Relaxed point defects in KTe2LiMg (P2/m)

Each is one defect in a periodic cell, named by the atoms that it adds and removes. Nearby atoms may have rearranged, and its site needn't be the most stable one. Unless it was free, the lattice is the bulk crystal's, which may come from another functional.

One Te vacancy (K10Li10Mg10Te19, charge -2), relaxed in r2SCAN:
49
Lattice="8.1802 0 -8.323 -8.1459 9.312 0.0051 8.1117 4.656 8.3127" pbc="T T T"
Te 6.818 2.27 -5.991
Te 2.729 4.584 -6.04
Mg 9.994 1.864 -5.527
Li 5.426 4.601 -5.229
Li -2.672 9.274 -5.195
Mg 2.009 7.354 -5.112
Mg 6.881 2.319 -3.232
Li 10.793 4.631 -3.23
Li 2.703 4.703 -3.196
Mg -1.232 6.994 -3.156
Mg 6.711 7.024 -3.204
Li 2.656 9.227 -2.938
Te 1.347 2.318 -2.396
Te 9.528 2.295 -2.367
Te 9.423 7.018 -2.372
Te 5.45 4.648 -2.343
Te -2.69 9.306 -2.3
Te 5.39 9.34 -2.266
Te 1.335 6.928 -2.124
K 4.044 2.421 -0.028
K 8.13 4.619 -0.035
K -4.107 6.981 0.033
K 4.065 6.99 0.035
K 12.211 6.977 0.011
K -0.015 9.333 0.025
K 8.147 9.342 0.036
K 4.114 11.668 0.042
K 0.026 4.563 0.105
K -8.057 9.344 0.077
Te 10.825 4.61 2.289
Te 2.698 4.796 2.312
Te -1.431 7.049 2.329
Te 6.783 6.984 2.331
Te 2.703 9.386 2.323
Te -1.438 11.61 2.365
Te 6.955 11.676 2.378
Li 5.348 4.677 3.137
Mg 1.313 7.045 3.094
Mg 9.506 6.968 3.1
Li 5.466 9.404 3.137
Mg 1.277 11.65 3.144
Li -3.37 9.186 3.168
Li 10.865 4.65 5.14
Mg 6.761 6.993 5.147
Li 2.698 9.324 5.163
Mg -1.448 11.639 5.165
Te 5.394 4.682 6.024
Te 5.424 9.328 6.01
Te 1.272 11.654 5.975

One Te vacancy (K10Li10Mg10Te19, charge -1, atomic moments summing to 0.3 μB), relaxed in r2SCAN:
49
Lattice="8.1802 0 -8.323 -8.1459 9.312 0.0051 8.1117 4.656 8.3127" pbc="T T T"
Te 6.854 2.285 -5.972
Te 2.733 4.666 -6.02
Mg 9.78 1.908 -5.352
Li 5.436 4.624 -5.204
Mg 1.724 7.394 -5.184
Li -2.689 9.295 -5.189
Mg 6.849 2.319 -3.196
Li 10.83 4.63 -3.197
Li 2.719 4.712 -3.194
Mg -1.276 6.993 -3.169
Mg 6.768 6.988 -3.172
Li 2.695 9.275 -3.001
Te 1.353 2.339 -2.378
Te 9.52 2.298 -2.369
Te 9.466 6.999 -2.356
Te 5.449 4.642 -2.318
Te 1.35 6.974 -2.251
Te -2.703 9.309 -2.295
Te 5.408 9.313 -2.286
K 0.051 0.036 0.03
K 4.011 2.365 0.007
K 8.135 4.63 -0.02
K -4.096 6.964 0.012
K 4.05 6.951 0.032
K 12.229 7 0.022
K -0.006 9.313 0.006
K 8.159 9.338 0.028
K 4.103 11.659 0.031
K 0.016 4.61 0.057
Te 10.818 4.635 2.291
Te 2.675 4.688 2.324
Te -1.403 7.02 2.343
Te 6.798 6.983 2.329
Te 2.697 9.341 2.308
Te -1.433 11.596 2.356
Te 6.92 11.686 2.355
Li 5.36 4.666 3.131
Mg 1.334 6.991 3.129
Mg 9.517 7.013 3.115
Li 5.455 9.363 3.124
Mg 1.294 11.634 3.139
Li -3.047 9.252 3.192
Li 10.848 4.659 5.138
Mg 6.77 6.987 5.142
Li 2.703 9.314 5.154
Mg -1.428 11.637 5.164
Te 5.4 4.671 6.015
Te 5.428 9.323 5.996
Te 1.283 11.647 5.963

One interstitial Te atom (K10Li10Mg10Te21, charge -2), loosely relaxed in r2SCAN:
51
Lattice="8.1802 0 -8.323 -8.1459 9.312 0.0051 8.1117 4.656 8.3127" pbc="T T T"
Te 2.541 9.048 -6.219
Te 2.753 4.6 -6
Te 6.85 2.339 -5.944
Mg 1.281 6.879 -5.224
Li -2.665 9.322 -5.184
Mg 9.614 2.328 -5.091
Li 5.451 4.654 -5.14
Li 10.992 4.583 -3.254
Mg -1.383 7.019 -3.201
Li 2.825 9.4 -3.21
Mg 6.619 2.306 -3.132
Li 2.726 4.699 -3.141
Mg 6.862 6.884 -3.111
Te 9.586 6.946 -2.403
Te 1.308 7.001 -2.407
Te 1.457 2.373 -2.308
Te 5.364 4.648 -2.278
Te -2.792 9.262 -2.284
Te 9.147 2.317 -2.223
Te 5.658 9.085 -2.083
K 4.013 11.651 -0.272
K -0.097 4.687 -0.031
K 8.17 4.729 -0.015
K -4.112 6.93 -0.02
K 4.078 6.984 -0.007
K 12.265 7.031 0.002
K -0.002 9.24 -0.005
K -8.14 9.307 0.003
K 8.255 9.283 0.019
K 4.141 2.324 0.264
Te 2.487 4.894 2.068
Te -0.977 11.65 2.199
Te 10.957 4.704 2.274
Te 2.8 9.322 2.264
Te 6.698 11.592 2.297
Te -1.439 7.027 2.385
Te 6.852 6.966 2.392
Mg 1.286 7.096 3.093
Li 5.434 9.266 3.128
Mg 1.547 11.662 3.119
Li 5.346 4.574 3.184
Mg 9.544 6.945 3.189
Li -2.849 9.386 3.201
Te 4.065 2.331 4.128
Li 2.706 9.314 5.126
Mg -1.458 11.633 5.065
Li 10.826 4.645 5.176
Mg 6.876 7.08 5.209
Te 1.307 11.628 5.931
Te 5.405 9.363 5.984
Te 5.608 4.906 6.194

One interstitial Mg atom (K10Li10Mg11Te20, charge +1, atomic moments summing to 0.3 μB), relaxed in r2SCAN:
51
Lattice="8.1802 0 -8.323 -8.1459 9.312 0.0051 8.1117 4.656 8.3127" pbc="T T T"
Te 6.836 2.341 -5.976
Te 2.732 4.671 -6.014
Te 2.698 9.287 -6.029
Mg 9.516 2.296 -5.165
Li 5.401 4.603 -5.153
Mg 1.364 6.968 -5.159
Li -2.671 9.317 -5.182
Mg 6.803 2.296 -3.165
Li 10.887 4.609 -3.172
Mg -1.33 6.994 -3.171
Li 2.716 9.303 -3.156
Li 2.706 4.644 -3.147
Mg 6.736 6.832 -3.121
Te 1.344 2.307 -2.356
Te 9.487 6.989 -2.378
Te 9.497 2.327 -2.349
Te 5.404 4.582 -2.27
Te 1.36 6.982 -2.344
Te -2.697 9.29 -2.314
Te 5.492 9.309 -2.329
K 4.059 2.248 -0.019
K 0.024 4.637 -0.021
K 8.146 4.652 -0.01
K 16.268 4.67 -0.003
K -4.073 6.98 -0.003
K 4.071 6.979 -0.01
K 12.234 7.058 -0.004
K -0.002 9.3 -0.047
K 8.146 9.316 0.031
K 4.075 11.639 -0.008
Te 10.89 4.724 2.249
Te 2.75 4.575 2.268
Te 6.792 6.978 2.328
Te 2.649 9.306 2.313
Te 6.787 11.637 2.326
Te -1.332 6.973 2.362
Te -1.338 11.623 2.362
Li 5.408 4.693 3.149
Mg 1.413 6.826 3.106
Mg 9.488 7.01 3.144
Li -2.874 9.294 3.134
Li 5.43 9.316 3.138
Mg 1.413 11.788 3.105
Mg -0.015 9.308 4.152
Li 10.892 4.704 5.131
Mg 6.777 7.009 5.143
Li 2.842 9.32 5.172
Mg -1.445 11.787 5.202
Te 1.304 11.643 5.943
Te 5.365 4.73 6.031
Te 5.448 9.329 6.012

Te in place of one K atom (K9Li10Mg10Te21, charge +1), relaxed in r2SCAN:
50
Lattice="8.1802 0 -8.323 -8.1459 9.312 0.0051 8.1117 4.656 8.3127" pbc="T T T"
Te 2.742 4.698 -6.038
Te 2.749 9.32 -6.004
Te 6.835 2.338 -5.948
Mg 9.505 2.27 -5.161
Mg 1.437 7.029 -5.151
Li -2.686 9.382 -5.152
Li 5.45 4.64 -5.143
Mg 6.791 2.367 -3.152
Li 2.749 4.673 -3.164
Li 2.735 9.305 -3.169
Li 10.651 4.609 -3.112
Mg 6.805 6.929 -3.139
Mg -1.308 7.076 -3.062
Te 1.388 2.36 -2.365
Te 9.483 2.292 -2.304
Te 1.364 6.985 -2.33
Te 9.515 6.986 -2.281
Te 5.421 9.233 -2.279
Te -2.702 9.35 -2.282
Te 5.431 4.659 -2.248
Te 7.49 12.878 -0.547
K 3.987 2.31 0.01
K 0.052 4.596 0.048
K 8.125 4.657 0.01
K -0.005 9.286 0.023
K 8.133 9.271 0.012
K 4.032 11.57 -0.001
K 4.029 6.968 0.053
K -4.017 7.059 0.077
K 12.292 7.055 0.057
Te 10.855 4.689 2.276
Te 2.756 4.652 2.437
Te -1.305 6.958 2.376
Te 6.794 7.017 2.36
Te 2.666 9.37 2.412
Te -1.382 11.603 2.369
Te 6.805 11.677 2.373
Li 5.497 4.66 3.006
Mg 1.3 11.735 3.057
Mg 1.358 6.982 3.21
Mg 9.519 7.038 3.151
Li -2.783 9.218 3.166
Li 5.376 9.323 3.155
Li 10.918 4.795 5.131
Mg -1.446 11.461 5.139
Mg 6.873 7.165 5.162
Li 2.766 9.196 5.21
Te 5.504 4.75 6.008
Te 5.422 9.407 6.028
Te 1.367 11.765 5.992

Te in place of one K atom (K9Li10Mg10Te21, charge +3), loosely relaxed in r2SCAN:
50
Lattice="8.1802 0 -8.323 -8.1459 9.312 0.0051 8.1117 4.656 8.3127" pbc="T T T"
Te 0.013 9.284 -8.261
Te 2.553 9.292 -6.374
Te 6.977 2.158 -6.327
Te 2.679 4.536 -5.96
Mg 9.624 2.388 -5.262
Mg 1.437 6.905 -5.252
Li 5.331 4.764 -5.209
Li -2.773 9.315 -5.233
Mg 6.865 2.236 -3.262
Mg 6.787 6.935 -3.184
Mg -1.288 7.063 -3.214
Li 2.68 9.287 -3.176
Li 2.805 4.653 -3.134
Li 10.702 4.692 -3.144
Te 9.52 2.295 -2.471
Te 1.372 6.969 -2.47
Te 5.505 4.545 -2.437
Te 5.344 9.229 -2.359
Te -2.67 9.307 -2.398
Te 9.459 7 -2.308
Te 1.282 2.189 -2.062
K 4.208 2.382 -0.018
K 8.123 4.617 0.009
K 0.075 4.773 -0.026
K -3.984 6.917 -0.01
K 4.066 6.97 -0.005
K 12.104 7.029 0.014
K 8.07 9.158 0.016
K -0.002 9.333 -0.003
K 3.912 11.556 0.016
Te 6.918 11.828 1.961
Te -1.334 6.939 2.314
Te 10.802 4.64 2.385
Te 2.793 4.72 2.37
Te 2.602 9.401 2.439
Te 6.766 6.977 2.474
Te -1.39 11.657 2.486
Li 5.456 4.664 3.168
Mg 1.337 7.007 3.197
Li 5.207 9.116 3.21
Li -2.567 9.258 3.157
Mg 9.436 6.887 3.27
Mg 1.266 11.726 3.286
Li 10.892 4.644 5.232
Mg 6.751 7.042 5.276
Li 2.733 9.248 5.253
Mg -1.473 11.562 5.286
Te 5.448 9.414 5.946
Te 1.176 11.786 6.32
Te 5.625 4.661 6.437

Te in place of one K atom (K9Li10Mg10Te21, charge -3), relaxed in r2SCAN:
50
Lattice="8.1802 0 -8.323 -8.1459 9.312 0.0051 8.1117 4.656 8.3127" pbc="T T T"
Te 2.79 4.54 -6.25
Te 6.943 2.288 -6.016
Mg 9.934 2.265 -5.732
Te 2.696 8.869 -5.652
Li 5.448 4.626 -5.228
Li -2.676 9.285 -5.211
Mg 1.448 6.587 -4.962
Mg 6.95 2.309 -3.227
Mg -1.305 6.932 -3.161
Mg 6.766 7.019 -3.173
Li 10.787 4.725 -3.082
Li 2.659 9.152 -2.995
Te 0.953 2.301 -2.822
Te 9.6 2.296 -2.428
Te 5.549 4.648 -2.434
Te -2.547 9.276 -2.416
Te 5.467 9.349 -2.263
Te 1.324 6.748 -2.158
Te 9.439 7.116 -2.241
Li 2.886 0.548 -2.08
Li 2.885 3.999 -1.993
K 8.108 4.537 -0.089
K 12.334 6.969 -0.08
K 0.181 0.11 0.032
K 0.119 4.434 0.036
K 4.009 6.845 -0.036
K -4.035 7.184 0.039
K -0.024 9.382 -0.014
K 8.158 9.423 -0.037
K 4.082 11.642 -0.048
Te 3.133 2.227 0.128
Te 6.662 6.979 2.05
Te 10.9 4.682 2.07
Te -1.349 7.047 2.329
Te 2.665 9.456 2.32
Te 6.865 11.57 2.34
Te -1.26 11.656 2.422
Te 2.64 5.006 2.557
Mg 9.422 6.949 2.842
Li 5.313 4.577 2.975
Li 5.362 9.344 3.035
Li -2.816 9.374 3.126
Mg 1.419 11.849 3.215
Mg 1.288 7.202 3.268
Mg 6.482 6.963 4.858
Li 2.66 9.444 5.213
Mg -1.317 11.682 5.187
Te 5.338 9.317 5.941
Te 5.366 4.638 5.97
Te 1.382 11.795 6.031

Te in place of one K atom (K9Li10Mg10Te21, charge +2, atomic moments summing to 0.6 μB), relaxed in r2SCAN:
50
Lattice="8.1802 0 -8.323 -8.1459 9.312 0.0051 8.1117 4.656 8.3127" pbc="T T T"
Te 6.947 2.086 -6.265
Te 2.5 9.259 -6.335
Te 2.711 4.625 -6.048
Li 5.378 4.697 -5.255
Mg 9.595 2.357 -5.241
Mg 1.317 6.892 -5.207
Li -2.763 9.202 -5.175
Mg 6.849 2.197 -3.244
Li 2.804 4.691 -3.203
Mg 6.782 6.931 -3.193
Mg -1.338 6.968 -3.152
Li 2.658 9.269 -3.167
Li 10.697 4.696 -3.125
Te 5.508 4.542 -2.453
Te 9.52 2.297 -2.441
Te 1.365 6.972 -2.401
Te 5.351 9.244 -2.375
Te 1.395 2.382 -2.314
Te 9.448 7.017 -2.296
Te -2.682 9.285 -2.325
K 4.123 2.365 -0.036
K 8.11 4.625 0.003
K 0.077 4.682 -0.014
K -4.005 6.938 0.002
K 4.064 6.972 0.007
K 12.132 7.009 0.014
K 0.019 9.318 0.012
K 8.054 9.264 0.031
Te 8.139 13.951 0.003
K 4.003 11.575 0.052
Te 10.813 4.656 2.335
Te -1.32 6.932 2.31
Te 6.74 11.564 2.326
Te 2.772 4.703 2.393
Te 6.765 6.976 2.409
Te 2.627 9.406 2.464
Te -1.392 11.647 2.457
Li -2.616 9.248 3.125
Li 5.471 4.676 3.159
Mg 1.345 7.023 3.203
Mg 9.472 6.977 3.16
Li 5.33 9.256 3.212
Mg 1.281 11.748 3.253
Li 10.894 4.742 5.184
Mg 6.822 7.061 5.214
Li 2.754 9.25 5.265
Mg -1.459 11.575 5.251
Te 5.421 9.32 6.058
Te 1.186 11.856 6.272
Te 5.667 4.685 6.37

Te in place of one K atom (K9Li10Mg10Te21, charge -2, atomic moments summing to 0.6 μB), relaxed in r2SCAN:
50
Lattice="8.1802 0 -8.323 -8.1459 9.312 0.0051 8.1117 4.656 8.3127" pbc="T T T"
Te 2.776 4.731 -6.038
Te 2.774 9.32 -5.91
Te 6.83 2.534 -5.629
Li -2.515 9.364 -5.468
Mg 9.519 2.288 -5.101
Mg 1.372 7.029 -5.13
Li 5.405 4.748 -5.033
Li 10.672 4.638 -3.276
Li 2.781 4.693 -3.168
Mg -1.338 6.901 -3.074
Mg 6.82 6.989 -3.143
Li 2.793 9.303 -3.088
Mg 6.816 2.342 -2.927
Te 1.553 2.37 -2.477
Te 9.514 7.01 -2.4
Te 1.386 6.951 -2.283
Te 5.514 9.317 -2.296
Te 9.546 2.314 -2.241
Te 5.451 4.711 -2.162
Te -2.663 9.265 -2.242
Te 15.075 5.262 -0.17
K 3.98 2.224 -0.003
K -0.056 4.338 -0.003
K 8.22 4.707 0.012
K -4.142 7.023 -0.025
K 4.132 7.02 0.031
K 12.178 7.003 -0.006
K 0.064 9.229 -0.012
K 8.172 9.426 0.014
K 4.379 11.878 -0.032
Te 2.617 4.637 2.185
Te 2.79 9.297 2.246
Te -1.265 11.557 2.191
Te 10.902 4.664 2.263
Te 6.868 6.96 2.344
Te -1.351 6.981 2.353
Te 6.811 11.541 2.487
Li 5.444 4.619 2.803
Mg 1.364 6.999 3.088
Mg 9.531 7.022 3.11
Mg 1.424 11.625 3.067
Li 5.515 9.192 3.235
Li -2.713 9.31 3.153
Mg -1.321 11.626 5.045
Li 10.905 4.657 5.125
Li 2.767 9.327 5.107
Te 5.13 4.426 5.45
Mg 6.868 6.667 5.626
Te 1.354 11.631 5.852
Te 5.44 9.208 6.045

Te in place of one Li atom (K10Li9Mg10Te21, charge -1), loosely relaxed in r2SCAN:
50
Lattice="8.1802 0 -8.323 -8.1459 9.312 0.0051 8.1117 4.656 8.3127" pbc="T T T"
Te 2.626 9.259 -6.331
Te 6.801 2.249 -6.041
Te 2.769 4.679 -5.93
Mg 9.563 2.214 -5.183
Li 5.446 4.582 -5.249
Li -2.748 9.26 -5.17
Mg 1.421 7.104 -5.064
Mg 6.652 2.262 -3.253
Mg 6.975 6.587 -3.329
Li 10.939 4.625 -3.239
Li 2.638 4.652 -3.106
Mg -1.397 6.908 -3.139
Te 3.755 10.131 -2.571
Te 9.263 2.565 -2.397
Te 9.6 6.913 -2.41
Te 1.309 2.31 -2.34
Te 5.354 4.574 -2.339
Te 1.222 6.883 -2.307
Te -2.758 9.255 -2.326
Te 6.268 8.979 -2.23
K 4.019 7.209 -0.23
K 16.201 4.617 -0.086
K 0.048 9.351 -0.113
K 4.056 2.291 -0.043
K -0.034 4.579 -0.02
K 8.027 4.715 0.031
K -4.095 6.945 -0.04
K 12.186 6.976 0.009
K 8.388 9.392 0.18
K 4.114 11.835 0.212
Te 2.714 4.616 2.23
Te -1.328 6.91 2.244
Te 10.753 4.689 2.324
Te 6.77 7.024 2.335
Te 2.66 9.352 2.279
Te -1.435 11.591 2.344
Te 6.807 11.622 2.369
Li 5.392 4.657 3.119
Mg 1.392 6.959 3.07
Li 5.357 9.322 3.134
Mg 9.46 7.028 3.182
Mg 1.239 11.643 3.167
Li -3.009 9.288 3.281
Li 2.609 9.337 5.133
Li 10.79 4.643 5.186
Mg 6.733 7.016 5.153
Mg -1.568 11.609 5.169
Te 1.26 11.677 5.949
Te 5.401 4.727 6.004
Te 5.301 9.282 6.001

Te in place of one Li atom (K10Li9Mg10Te21, charge -3), loosely relaxed in r2SCAN:
50
Lattice="8.1802 0 -8.323 -8.1459 9.312 0.0051 8.1117 4.656 8.3127" pbc="T T T"
Te 6.874 2.203 -5.859
Te 2.87 4.718 -5.832
Li 5.549 4.662 -5.111
Li -2.682 9.246 -5.137
Mg 9.763 1.853 -4.904
Mg 1.623 7.416 -4.867
Te 2.858 9.296 -3.3
Li 10.848 4.715 -3.205
Mg 6.708 2.434 -3.098
Li 2.651 4.587 -3.065
Mg -1.416 6.868 -3.119
Mg 6.894 7.08 -3.101
Te 1.311 2.199 -2.36
Te 9.627 7.057 -2.383
Te 5.342 4.794 -2.298
Te -2.682 9.306 -2.312
Te 9.151 2.934 -2.116
Te 0.97 6.383 -2.025
Te 6.139 9.343 -1.772
K 3.877 11.479 -0.358
K 3.858 7.201 -0.325
K 0.221 9.326 -0.333
K 4.113 2.449 -0.095
K -3.896 6.869 -0.051
K 7.87 13.851 -0.116
K 12.243 6.946 0.036
K 7.96 4.927 0.118
K -0.094 4.349 0.234
K 8.641 9.552 0.201
Te -5.576 9.267 1.371
Te 10.841 4.674 2.234
Te 2.695 9.319 2.221
Te 2.694 4.554 2.334
Te 6.803 7.089 2.347
Te -1.393 11.582 2.329
Te -1.327 7.029 2.407
Te 6.913 11.66 2.441
Mg 1.316 11.65 3.045
Li 5.398 4.653 3.077
Mg 1.389 6.931 3.119
Li -3.36 9.291 3.141
Li 5.402 9.384 3.071
Mg 9.529 7.039 3.171
Mg 6.752 6.972 5.127
Li 2.653 9.343 5.061
Mg -1.314 11.557 5.141
Li 10.901 4.656 5.151
Te 1.426 11.695 5.829
Te 5.381 4.62 5.911
Te 5.269 9.197 5.974

Te in place of one Mg atom (K10Li10Mg9Te21, charge +2), loosely relaxed in r2SCAN:
50
Lattice="8.1802 0 -8.323 -8.1459 9.312 0.0051 8.1117 4.656 8.3127" pbc="T T T"
K 8.187 0.067 -8.267
Te 6.819 2.336 -5.957
Te 2.741 4.668 -6.006
Te 2.733 9.322 -6.009
Li 5.433 4.641 -5.156
Mg 1.38 6.977 -5.172
Li -2.671 9.312 -5.174
Mg 9.494 2.316 -5.148
Li 10.738 4.63 -3.188
Li 2.742 4.659 -3.157
Mg 6.875 6.846 -3.183
Mg -1.335 7.007 -3.183
Li 2.589 9.316 -3.182
Mg 6.779 2.316 -3.146
Te 1.334 2.329 -2.359
Te 1.357 6.965 -2.357
Te 9.532 7.007 -2.354
Te 9.475 2.324 -2.316
Te 5.44 4.641 -2.272
Te 5.365 9.166 -2.283
Te -2.714 9.298 -2.277
K 8.192 4.722 -0.05
K 0.035 9.222 -0.059
K 3.98 2.32 -0.045
K -0.009 4.649 -0.003
K 4.022 6.877 0.035
K 8.174 9.279 0.044
K 4.057 11.651 0.01
K -3.988 6.982 0.085
K 12.223 7.099 0.06
Te 2.689 4.624 2.315
Te 10.871 4.688 2.263
Te 6.795 6.977 2.317
Te 2.723 9.29 2.252
Te 6.804 11.649 2.306
Te -1.321 6.975 2.357
Te -1.3 11.633 2.367
Li 5.331 4.775 3.099
Mg 1.368 6.972 3.14
Mg 9.495 7.007 3.135
Li -2.809 9.175 3.117
Li 5.429 9.342 3.102
Mg 1.537 11.645 3.069
Li 10.927 4.804 5.091
Mg 6.812 7.13 5.104
Li 2.78 9.195 5.077
Te -1.363 11.647 5.236
Te 1.484 11.644 5.943
Te 5.322 4.819 6.024
Te 5.392 9.354 5.998

Te in place of one Mg atom (K10Li10Mg9Te21, charge +1, atomic moments summing to 0.6 μB), loosely relaxed in r2SCAN:
50
Lattice="8.1802 0 -8.323 -8.1459 9.312 0.0051 8.1117 4.656 8.3127" pbc="T T T"
K 8.181 0.041 -8.297
Te 6.828 2.331 -5.973
Te 2.735 4.67 -6.011
Te 2.737 9.316 -6.019
Mg 9.515 2.318 -5.17
Li 5.436 4.64 -5.171
Mg 1.382 6.985 -5.172
Li -2.688 9.313 -5.187
Mg 6.792 2.315 -3.16
Li 10.756 4.644 -3.201
Li 2.738 4.662 -3.16
Mg 6.855 6.852 -3.206
Mg -1.342 7.009 -3.182
Li 2.609 9.31 -3.194
Te 1.35 2.332 -2.365
Te 1.346 6.973 -2.355
Te 9.51 6.998 -2.362
Te 9.487 2.326 -2.346
Te 5.436 4.628 -2.299
Te 5.318 9.074 -2.317
Te -2.712 9.307 -2.304
K 4.055 2.315 -0.009
K 0.002 4.646 -0.007
K 8.158 4.676 -0.031
K 4.033 6.889 0.044
K 0.006 9.279 -0.03
K 8.153 9.301 0.014
K 4.075 11.647 -0.008
K -3.986 6.995 0.083
K 12.206 7.084 0.054
Te 2.697 4.631 2.306
Te 10.859 4.669 2.26
Te -1.322 6.965 2.335
Te 6.799 6.993 2.307
Te 2.712 9.302 2.257
Te -1.328 11.635 2.307
Te 6.805 11.65 2.312
Li 5.41 4.673 3.102
Mg 1.365 6.978 3.125
Mg 9.496 6.991 3.12
Li -2.731 9.284 3.113
Li 5.417 9.34 3.097
Mg 1.38 11.641 3.063
Li 10.923 4.785 5.077
Mg 6.814 7.125 5.092
Li 2.777 9.2 5.069
Te -1.352 11.646 5.716
Te 1.571 11.642 5.927
Te 5.285 4.908 6.001
Te 5.402 9.357 5.999

K in place of one Te atom (K11Li10Mg10Te19, charge +3), loosely relaxed in r2SCAN:
50
Lattice="8.1802 0 -8.323 -8.1459 9.312 0.0051 8.1117 4.656 8.3127" pbc="T T T"
Te 6.826 2.302 -6.013
Te 2.722 4.616 -6.022
Li 5.425 4.609 -5.171
K 2.786 7.953 -5.169
Li -2.693 9.287 -5.148
Mg 9.194 3.078 -5.002
Mg 0.286 5.022 -4.575
Li 10.953 4.816 -3.164
Mg 6.811 6.991 -3.224
Mg -1.332 7.232 -3.153
Mg 6.743 2.303 -3.14
Li 2.93 4.675 -3.122
Te 5.362 9.361 -2.551
Te 1.372 2.432 -2.452
Te 9.502 7.097 -2.491
Te 9.489 2.386 -2.397
Te 5.526 4.696 -2.323
Te 1.307 6.876 -2.286
Li 2.615 9.328 -2.257
Te -2.806 9.384 -2.257
K -4.052 6.75 -0.257
K 8.165 9.412 -0.18
K 4.104 2.528 -0.077
K 8.261 4.787 -0.082
K 12.205 7.053 -0.116
K -0.034 4.649 -0.042
K 4.202 7.009 -0.036
K -0.131 9.358 -0.023
K 4.235 11.713 -0.034
Te 2.654 9.376 2.085
Te 10.974 4.609 2.192
Te 2.757 4.792 2.225
Te -1.344 11.828 2.239
Te -1.441 6.957 2.253
Te 6.969 7.223 2.325
Te 7.002 11.711 2.352
Mg 1.322 7.096 3.024
Li 5.29 9.501 2.98
Mg 1.363 11.694 3.034
Li 5.444 4.811 3.117
Mg 9.682 6.834 3.055
Li -1.919 9.412 3.183
Li 2.735 9.379 4.976
Li 10.832 4.663 5.07
Mg 6.785 6.972 5.115
Mg -1.401 11.775 5.069
Te 5.53 9.382 5.784
Te 1.295 11.697 5.861
Te 5.4 4.736 5.96
K 8.041 4.706 8.177

K in place of one Te atom (K11Li10Mg10Te19, charge -1, atomic moments summing to 0.6 μB), relaxed in r2SCAN:
50
Lattice="8.1802 0 -8.323 -8.1459 9.312 0.0051 8.1117 4.656 8.3127" pbc="T T T"
Te 2.64 4.729 -6.057
Te 6.757 2.294 -5.975
Mg 9.547 1.621 -5.271
Mg 1.42 7.667 -5.339
Li 5.314 4.584 -5.22
Li -2.765 9.324 -5.209
Li 2.578 4.758 -3.269
Mg 6.764 2.313 -3.193
Li 10.734 4.538 -3.213
Mg 6.656 6.899 -3.167
Mg -1.354 6.99 -3.216
Li 2.426 9.326 -2.907
Te 1.238 2.342 -2.462
Te 9.381 7.04 -2.444
Te 5.317 4.629 -2.345
Te -2.791 9.287 -2.328
Te 5.394 9.315 -2.307
Te 9.358 2.375 -2.195
Te 1.238 6.945 -2.245
K 3.875 2.342 -0.161
K -4.255 6.886 -0.128
K -0.103 9.276 -0.055
K -0.016 4.541 0.022
K 8.054 4.731 -0.036
K 3.927 6.911 0.003
K 12.157 7.057 -0.005
K 8.085 9.405 0.025
K 3.994 11.662 0.002
Te 10.807 4.749 2.23
Te 2.657 4.439 2.305
Te -1.307 6.941 2.343
Te 6.688 7.006 2.267
Te 2.539 9.315 2.294
Te -1.328 11.665 2.319
Te 6.692 11.681 2.312
K -3.73 9.302 2.673
Mg 1.371 11.797 3.044
Li 5.293 4.68 3.099
Mg 1.428 6.757 3.056
Mg 9.433 7.087 3.051
Li 5.329 9.36 3.089
Li -0.205 9.287 3.751
Li 10.775 4.693 5.113
Mg 6.677 6.992 5.075
Li 2.692 9.302 5.105
Mg -1.547 11.728 5.144
Te 1.182 11.594 5.829
Te 5.354 9.312 5.949
Te 5.287 4.711 5.988
K 8.107 4.668 8.29

K in place of one Te atom (K11Li10Mg10Te19, charge -3), relaxed in r2SCAN:
50
Lattice="8.1802 0 -8.323 -8.1459 9.312 0.0051 8.1117 4.656 8.3127" pbc="T T T"
K 0.049 9.319 -8.196
Te 2.703 4.399 -6.005
Te 6.769 2.278 -5.932
Mg 9.996 1.832 -5.525
Mg 1.928 7.503 -5.535
Li 5.367 4.59 -5.196
Li -2.77 9.277 -5.137
Li 2.623 4.747 -3.283
Mg 6.857 2.327 -3.166
Li 10.75 4.615 -3.198
Mg -1.262 6.956 -3.192
Li 2.771 9.285 -3.158
Mg 6.748 7.089 -3.111
Te 1.278 2.299 -2.387
Te 5.439 4.739 -2.396
Te 9.496 2.3 -2.31
Te 1.333 6.97 -2.255
Te 9.447 7.028 -2.292
Te -2.712 9.281 -2.252
Te 5.428 9.372 -2.088
K 3.783 2.984 -0.109
K 8.102 4.606 -0.035
K -4.168 6.394 -0.027
K 3.967 7.073 0.039
K 0.038 9.324 -0.032
K -0.029 4.597 0.101
K 12.21 6.82 0.069
K 8.167 9.42 0.147
K 4.016 11.67 0.06
K -3.96 9.36 1.011
Te -1.572 11.663 2.22
Te 6.733 6.909 2.286
Te 2.642 9.402 2.34
Te 10.73 4.499 2.375
Te 2.582 4.919 2.38
Te -1.472 7.087 2.355
Te 6.725 11.652 2.367
Li 5.228 4.659 3.137
Mg 9.448 6.851 3.127
Li 5.396 9.327 3.086
Mg 1.241 7.151 3.18
Mg 1.104 11.549 3.241
Li -2.405 9.389 3.564
Mg 6.733 6.901 5.095
Li 2.64 9.347 5.16
Mg -1.362 11.612 5.192
Li 10.839 4.619 5.26
Te 5.419 9.215 5.923
Te 5.374 4.617 5.996
Te 1.3 11.687 6.105
